Relaxed structures from a DFT study of these cases:
- tricarbonyl(trimethylenemethane)ruthenium adsorbed on a full inhibitor layer of benzoic acid (bound by PhCOOH + NH2* → C7H5O2* + NH3; 4.3 per nm²) on amorphous Si3N4 with 4.3 NH2 and 4.3 NH per nm²
- the reaction N-H* + Ru(tmm)(CO)3 → N-Ru(CO)3(tmm·H)* (Ru(tmm)(CO)3 = tricarbonyl(trimethylenemethane)ruthenium) at a full inhibitor layer of benzoic acid (bound by PhCOOH + NH2* → C7H5O2* + NH3; 4.3 per nm²) on amorphous Si3N4 with 4.3 NH2 and 4.3 NH per nm²
- the reaction Ru(tmm)(CO)3 → Ru(tmm)(CO)2* + CO (Ru(tmm)(CO)3 = tricarbonyl(trimethylenemethane)ruthenium) at a full inhibitor layer of benzoic acid (bound by PhCOOH + NH2* → C7H5O2* + NH3; 4.3 per nm²) on amorphous Si3N4 with 4.3 NH2 and 4.3 NH per nm²
- the reaction [C7H5O2]* + Ru(tmm)(CO)3 → [C7H5O2]Ru(tmm)(CO)2* + CO (Ru(tmm)(CO)3 = tricarbonyl(trimethylenemethane)ruthenium) at a full inhibitor layer of benzoic acid (bound by PhCOOH + NH2* → C7H5O2* + NH3; 4.3 per nm²) on amorphous Si3N4 with 4.3 NH2 and 4.3 NH per nm²
- tricarbonyl(trimethylenemethane)ruthenium adsorbed on a full inhibitor layer of benzoic acid (bound by PhCOOH + NH2* → C7H5O2* + NH3; 4.3 per nm²), less one molecule per cell, on amorphous Si3N4 with 4.3 NH2 and 4.3 NH per nm²
- the reaction [C7H5O2]* + Ru(tmm)(CO)3 → [C7H5O2]Ru(tmm)(CO)2* + CO (Ru(tmm)(CO)3 = tricarbonyl(trimethylenemethane)ruthenium) at a full inhibitor layer of benzoic acid (bound by PhCOOH + NH2* → C7H5O2* + NH3; 4.3 per nm²), less one molecule per cell, on amorphous Si3N4 with 4.3 NH2 and 4.3 NH per nm²
- the reaction N-H* + Ru(tmm)(CO)3 → N-Ru(CO)3(tmm·H)* (Ru(tmm)(CO)3 = tricarbonyl(trimethylenemethane)ruthenium) at a full inhibitor layer of benzoic acid (bound by PhCOOH + NH2* → C7H5O2* + NH3; 4.3 per nm²), less one molecule per cell, on amorphous Si3N4 with 4.3 NH2 and 4.3 NH per nm²
- the reaction Ru(tmm)(CO)3 → Ru(tmm)(CO)2* + CO (Ru(tmm)(CO)3 = tricarbonyl(trimethylenemethane)ruthenium) at a full inhibitor layer of benzoic acid (bound by PhCOOH + NH2* → C7H5O2* + NH3; 4.3 per nm²), less one molecule per cell, on amorphous Si3N4 with 4.3 NH2 and 4.3 NH per nm²

They can include metastable forms and reference structures, such as a clean host or a free molecule. Learned potentials proposed many of the starting structures, and made any amorphous part.

A slab (C35H46N42O11RuSi31), relaxed in r2SCAN+rVV10 with the first 39 atoms held:
166
Lattice="10.7284 0 0 0.5929 10.8538 0 0 0 30" pbc="T T F"
H 2.188 4.547 6
H 5.754 2.33 6.18
H 10.494 4.261 6.169
H 3.997 7.335 6.398
H 6.981 8.052 6.417
H 3.483 2.948 6.589
H 6.258 10.457 6.727
H 5.228 4.859 6.786
Si 1.007 4.577 6.898
H 1.956 8.568 7.009
H 10.335 1.802 7.178
N 3.734 6.919 7.282
Si 5.192 1.868 7.478
N 3.711 2.662 7.536
N 8.811 6.255 7.483
H 2.967 10.382 7.474
N 5.474 0.144 7.553
H 8.732 0.884 7.606
H 11.187 8.916 7.608
N 0.959 6.191 7.706
Si 7.428 7.49 7.714
N 8.138 0.096 7.828
Si 4.791 5.75 7.882
Si 2.231 7.385 7.867
N 10.335 8.554 8.019
N 1.193 3.546 8.275
Si 10.277 6.88 8.401
N 3.258 10.443 8.433
Si 10.619 2.415 8.501
N 6.178 6.616 8.522
Si 6.697 0.455 8.707
N 6.376 2.136 8.839
Si 2.889 3.427 8.774
Si 9.291 9.658 8.783
Si 8.696 4.95 8.914
N 7.897 8.588 8.904
N 9.094 3.269 8.985
N 3.942 4.813 9.137
N 2.371 7.853 9.543
Si 2.268 0.802 9.609
N 0.55 1.157 9.573
Si 3.466 9.266 9.642
Si 7.493 3.034 9.837
N 9.81 5.958 9.791
N 7.267 4.742 9.877
N 3.112 2.257 9.974
N 4.966 8.653 10.043
Si 6.625 8.919 10.023
Si 6.409 6.195 10.213
N 7.102 10.527 10.331
N 9.648 10.556 10.292
Si 3.932 5.082 10.832
N 3.417 10.573 10.805
Si 10.537 0.253 10.895
Si 1.952 7.078 11.127
N 7.003 7.593 11.08
N 4.997 6.288 11.238
N 2.308 5.341 11.306
N 7.772 2.481 11.47
Si 10.03 5.758 11.46
N 0.966 9.639 11.545
Si 8.439 10.315 11.476
Si 3.692 2.434 11.589
N 4.672 3.787 11.635
Si 4.685 7.94 11.643
N 11.107 7.047 11.809
N 10.537 4.127 11.861
N 4.762 1.24 12.172
N 3.02 7.997 12.163
N 10.492 1.346 12.293
Si 9.43 2.766 12.304
Si 1.472 4.207 12.328
N 8.956 8.819 12.266
Si 4.372 10.696 12.253
Si 6.462 1.691 12.485
N 2.226 2.661 12.494
N 8.651 5.987 12.456
Si 7.912 7.498 12.48
Si 10.632 8.595 12.476
H 4.873 4.091 12.587
N 5.26 9.264 12.65
N 7.431 0.36 12.856
Si 2.088 9.367 12.85
Si 1.302 1.384 13.189
H 8.521 5.283 13.178
N 2.923 10.824 13.289
H 5.265 9.12 13.654
H 7.918 10.65 13.693
O 6.319 2.649 13.878
N 9.062 3.273 13.908
N 0.818 8.897 13.913
O 1.496 4.669 13.982
O 7.028 7.515 13.953
H 10.805 6.331 14.207
O 3.724 4.813 14.28
H 9.919 3.487 14.408
H 8.515 2.649 14.48
H 9.43 7.372 14.595
C 2.609 4.662 14.736
O 0.887 1.756 14.803
C 7.262 8.391 14.945
O 8.166 9.201 14.907
C 6.1 2.018 15.048
C 10.112 6.625 14.98
O 5.739 0.866 15.13
H 7.042 4.592 15.151
H 9.506 5.76 15.272
O 3.046 1.873 15.405
O 8.911 0.656 15.549
H 2.085 6.902 15.476
H 5.17 6.638 15.583
C 1.885 1.771 15.72
C 10.328 10.741 15.718
C 2.654 9.773 15.854
O 3.783 9.886 15.988
C 6.967 4.131 16.127
H 10.957 4.541 16.083
C 6.404 8.316 16.147
Ru 0.825 9.254 16.055
C 6.457 2.837 16.236
C 2.361 4.529 16.198
C 10.798 7.182 16.176
C 1.496 7.252 16.311
C 5.4 7.374 16.348
H 4.45 4.415 16.625
C 1.083 4.547 16.743
H 10.112 2.114 16.895
H 8.939 7.948 16.901
H 7.45 10.001 16.936
C 1.464 1.645 17.147
C 3.459 4.458 17.053
C 9.993 7.832 17.111
C 6.679 9.27 17.138
H 7.767 5.817 17.189
C 7.373 4.81 17.27
H 1.937 7.106 17.288
H 5.934 1.236 17.542
C 6.338 2.24 17.492
C 4.697 7.392 17.547
C 0.156 1.835 17.596
H 3.479 1.231 17.713
H 3.925 6.662 17.719
C 1.085 9.485 17.893
C 2.468 1.369 18.077
C 0.901 4.62 18.117
H 10.265 7.89 18.156
C 5.972 9.277 18.324
C 3.278 4.468 18.426
C 7.261 4.209 18.519
H 10.625 4.679 18.519
C 4.975 8.33 18.531
C 6.733 2.924 18.63
C 10.582 1.731 18.945
C 1.998 4.591 18.963
O 1.324 9.456 19.016
H 4.141 4.409 19.078
H 6.192 10.019 19.084
H 9.562 1.892 19.275
C 2.166 1.273 19.428
H 7.577 4.746 19.407
H 4.404 8.326 19.452
H 6.634 2.46 19.605
C 0.86 1.454 19.864
H 1.859 4.631 20.037
H 2.952 1.052 20.14
H 0.623 1.367 20.919

A slab (C35H46N42O11RuSi31), relaxed in r2SCAN+rVV10 with the first 39 atoms held:
166
Lattice="10.7284 0 0 0.5929 10.8538 0 0 0 30" pbc="T T F"
H 2.188 4.547 6
H 5.754 2.33 6.18
H 10.494 4.261 6.169
H 3.997 7.335 6.398
H 6.981 8.052 6.418
H 3.483 2.948 6.589
H 6.258 10.457 6.727
H 5.228 4.859 6.786
Si 1.007 4.577 6.898
H 1.956 8.568 7.009
H 10.335 1.802 7.178
N 3.734 6.919 7.282
Si 5.192 1.868 7.478
N 3.711 2.662 7.536
N 8.811 6.255 7.483
H 2.967 10.382 7.474
N 5.474 0.144 7.553
H 8.732 0.884 7.606
H 11.187 8.916 7.608
N 0.959 6.191 7.706
Si 7.428 7.49 7.714
N 8.138 0.096 7.828
Si 4.791 5.75 7.882
Si 2.231 7.385 7.867
N 10.335 8.554 8.019
N 1.193 3.546 8.275
Si 10.277 6.88 8.401
N 3.258 10.443 8.433
Si 10.619 2.415 8.501
N 6.178 6.616 8.522
Si 6.697 0.455 8.707
N 6.376 2.136 8.839
Si 2.889 3.427 8.774
Si 9.291 9.658 8.783
Si 8.696 4.95 8.914
N 7.897 8.588 8.904
N 9.094 3.269 8.985
N 3.942 4.813 9.137
N 2.371 7.853 9.543
Si 2.264 0.797 9.614
N 0.546 1.146 9.567
Si 3.475 9.264 9.642
Si 7.492 3.032 9.836
N 9.805 5.96 9.781
N 7.268 4.739 9.881
N 3.084 2.268 9.989
N 4.976 8.652 10.042
Si 6.635 8.917 10.035
Si 6.418 6.198 10.218
N 7.109 10.527 10.333
N 9.653 10.54 10.303
Si 3.93 5.092 10.829
N 3.41 10.565 10.813
Si 10.535 0.262 10.902
Si 1.957 7.077 11.115
N 7.025 7.591 11.095
N 5.003 6.293 11.236
N 2.302 5.345 11.28
Si 10.03 5.745 11.441
N 7.758 2.463 11.468
Si 8.436 10.324 11.488
Si 3.669 2.453 11.6
Si 4.696 7.943 11.647
N 0.963 9.674 11.616
N 4.652 3.804 11.657
N 10.521 4.101 11.788
N 11.102 7.05 11.764
N 4.75 1.25 12.128
N 3.028 7.996 12.153
N 10.488 1.361 12.278
Si 9.419 2.776 12.296
Si 1.438 4.228 12.302
N 8.958 8.85 12.317
Si 4.376 10.702 12.264
N 8.677 5.975 12.45
Si 10.632 8.57 12.447
Si 6.436 1.705 12.478
Si 7.95 7.489 12.493
N 2.224 2.7 12.55
H 4.857 4.115 12.606
N 5.271 9.27 12.644
N 7.394 0.363 12.879
Si 2.132 9.36 12.865
Si 1.298 1.391 13.19
H 8.589 5.299 13.207
N 2.933 10.843 13.317
H 5.396 9.121 13.64
H 7.738 10.619 13.655
O 6.237 2.637 13.884
N 9.003 3.299 13.88
O 1.275 4.87 13.857
N 0.842 8.838 13.884
O 7.122 7.54 13.979
H 8.371 2.728 14.422
H 9.821 3.502 14.445
O 3.45 4.936 14.433
O 0.822 1.839 14.727
C 2.277 4.976 14.741
H 0.886 8.2 14.665
H 9.4 0.106 14.84
O 5.245 0.883 14.896
C 5.671 2.02 14.947
O 9.139 7.535 14.963
C 7.926 7.543 15.064
O 3.382 8.551 15.534
H 7.191 4.219 15.569
H 10.465 5.519 15.599
H 5.305 6.96 15.625
C 9.178 0.497 15.827
C 0.774 1.351 15.959
H 7.82 10.458 15.96
C 1.78 5.099 16.133
C 5.705 2.796 16.201
C 6.598 3.849 16.399
C 0.431 5.34 16.41
C 7.234 7.565 16.363
C 7.975 0.211 16.455
C 10.146 1.226 16.52
C 5.885 7.244 16.494
C 3.148 9.183 16.472
O 1.784 1.056 16.583
H 3.724 4.733 16.938
H 4.219 1.531 17.065
C 2.684 4.911 17.177
C 4.918 2.334 17.256
H 9.039 8.136 17.36
C 7.995 7.888 17.491
C 7.713 0.699 17.732
C 6.741 4.39 17.668
C 10.725 5.384 17.728
H 0.51 8.257 17.706
C 9.881 1.739 17.788
H 7.441 5.198 17.834
C 5.306 7.256 17.754
H 9.683 5.589 17.943
H 4.262 6.996 17.862
H 10.498 9.919 18.002
Ru 2.648 10.125 18.022
H 6.775 0.463 18.216
C 0.58 9.228 18.185
H 10.645 2.317 18.294
C 8.651 1.494 18.381
C 5.048 2.897 18.515
C 2.238 4.929 18.49
C 5.973 3.914 18.725
C 7.405 7.91 18.742
C 4.346 10.559 18.683
C 0.895 5.166 18.767
H 2.426 7.514 18.941
C 6.056 7.592 18.872
H 4.437 2.532 19.332
H 2.941 4.766 19.298
O 5.34 10.638 19.268
H 8.428 1.903 19.36
C 2.499 8.49 19.403
C 1.326 9.327 19.394
H 7.992 8.188 19.61
H 6.091 4.349 19.711
H 0.187 0.526 19.818
H 0.55 5.194 19.795
H 5.586 7.615 19.849
C 1.548 10.627 19.934
H 3.174 8.558 20.249
H 2.186 10.721 20.805
O 6.893 10.846 23.598
C 6.68 0.691 24.395

A slab (C34H46N42O10RuSi31), relaxed in r2SCAN+rVV10 with the first 39 atoms held:
164
Lattice="10.7284 0 0 0.5929 10.8538 0 0 0 30" pbc="T T F"
H 2.188 4.547 6
H 5.754 2.33 6.18
H 10.494 4.261 6.169
H 3.997 7.335 6.398
H 6.981 8.052 6.417
H 3.483 2.948 6.589
H 6.258 10.457 6.727
H 5.228 4.859 6.786
Si 1.007 4.577 6.898
H 1.956 8.568 7.009
H 10.335 1.802 7.178
N 3.734 6.919 7.282
Si 5.192 1.868 7.478
N 3.711 2.662 7.536
N 8.811 6.255 7.483
H 2.967 10.382 7.474
N 5.474 0.144 7.553
H 8.732 0.884 7.606
H 11.187 8.916 7.608
N 0.959 6.191 7.706
Si 7.428 7.49 7.714
N 8.138 0.096 7.828
Si 4.791 5.75 7.882
Si 2.231 7.385 7.867
N 10.335 8.554 8.019
N 1.193 3.546 8.275
Si 10.277 6.88 8.401
N 3.258 10.443 8.433
Si 10.619 2.415 8.501
N 6.178 6.616 8.522
Si 6.697 0.455 8.707
N 6.376 2.136 8.839
Si 2.889 3.427 8.774
Si 9.291 9.658 8.783
Si 8.696 4.95 8.914
N 7.897 8.588 8.904
N 9.094 3.269 8.985
N 3.942 4.813 9.137
N 2.371 7.853 9.543
Si 2.264 0.797 9.614
N 0.546 1.145 9.566
Si 3.475 9.264 9.642
Si 7.492 3.032 9.836
N 9.805 5.96 9.781
N 7.268 4.739 9.881
N 3.084 2.267 9.989
N 4.976 8.652 10.042
Si 6.635 8.917 10.035
Si 6.418 6.197 10.218
N 7.109 10.528 10.333
N 9.653 10.54 10.303
Si 3.93 5.092 10.829
N 3.41 10.565 10.813
Si 10.535 0.262 10.901
Si 1.957 7.077 11.115
N 7.024 7.592 11.095
N 5.003 6.293 11.236
N 2.302 5.345 11.28
Si 10.03 5.745 11.442
N 7.759 2.462 11.468
Si 8.437 10.324 11.488
Si 3.67 2.452 11.6
Si 4.696 7.943 11.647
N 0.963 9.674 11.615
N 4.652 3.804 11.657
N 10.521 4.101 11.788
N 11.102 7.05 11.764
N 4.75 1.25 12.128
N 3.028 7.996 12.153
N 10.489 1.361 12.278
Si 9.419 2.776 12.296
Si 1.438 4.228 12.302
N 8.958 8.85 12.316
Si 4.377 10.702 12.264
N 8.676 5.975 12.449
Si 10.632 8.57 12.447
Si 6.437 1.705 12.478
Si 7.951 7.489 12.493
N 2.224 2.7 12.551
H 4.858 4.115 12.604
N 5.271 9.27 12.643
N 7.394 0.364 12.88
Si 2.132 9.36 12.864
Si 1.298 1.39 13.189
H 8.589 5.299 13.207
N 2.934 10.842 13.317
H 5.4 9.122 13.64
H 7.739 10.62 13.657
O 6.238 2.643 13.88
N 9.004 3.298 13.881
O 1.275 4.871 13.856
N 0.842 8.838 13.884
O 7.124 7.544 13.98
H 8.375 2.725 14.424
H 9.823 3.501 14.444
O 3.452 4.948 14.424
O 0.82 1.837 14.726
C 2.28 4.988 14.735
H 0.886 8.199 14.664
H 9.395 0.105 14.87
O 5.248 0.892 14.901
C 5.671 2.031 14.946
O 9.145 7.534 14.955
C 7.932 7.551 15.062
H 7.195 4.229 15.563
H 10.465 5.508 15.597
H 5.308 6.998 15.643
O 3.351 8.538 15.568
C 9.18 0.51 15.853
C 0.779 1.357 15.96
H 7.815 10.49 16.005
C 1.787 5.126 16.128
C 5.7 2.816 16.195
C 6.596 3.867 16.391
C 0.436 5.353 16.408
C 7.247 7.586 16.364
C 7.977 0.243 16.489
C 10.155 1.244 16.532
C 5.897 7.279 16.506
C 3.132 9.184 16.499
O 1.792 1.061 16.58
H 3.74 4.801 16.929
H 4.204 1.562 17.057
C 4.905 2.364 17.247
C 2.698 4.968 17.17
H 9.065 8.144 17.345
C 8.02 7.907 17.485
C 6.734 4.413 17.658
C 10.735 5.411 17.727
C 7.724 0.751 17.761
C 9.9 1.775 17.794
H 7.438 5.218 17.824
C 5.327 7.299 17.771
H 0.508 8.287 17.79
H 9.692 5.603 17.944
H 4.283 7.049 17.889
Ru 2.657 10.152 18.042
H 10.503 9.956 18.064
C 0.586 9.266 18.249
H 6.785 0.53 18.25
H 10.67 2.356 18.289
C 8.67 1.547 18.396
C 5.03 2.933 18.504
C 2.258 5.002 18.485
C 5.959 3.946 18.713
C 7.441 7.937 18.741
C 4.363 10.586 18.678
C 0.913 5.224 18.765
C 6.09 7.63 18.882
H 2.437 7.559 19.011
H 4.412 2.575 19.319
H 2.968 4.862 19.292
O 5.362 10.667 19.256
H 8.455 1.97 19.37
C 1.349 9.385 19.445
C 2.519 8.543 19.454
H 8.037 8.212 19.604
H 6.074 4.386 19.698
H 0.225 0.593 19.838
H 0.573 5.264 19.794
H 5.628 7.66 19.863
C 1.585 10.694 19.957
H 3.206 8.624 20.29
H 2.234 10.8 20.818
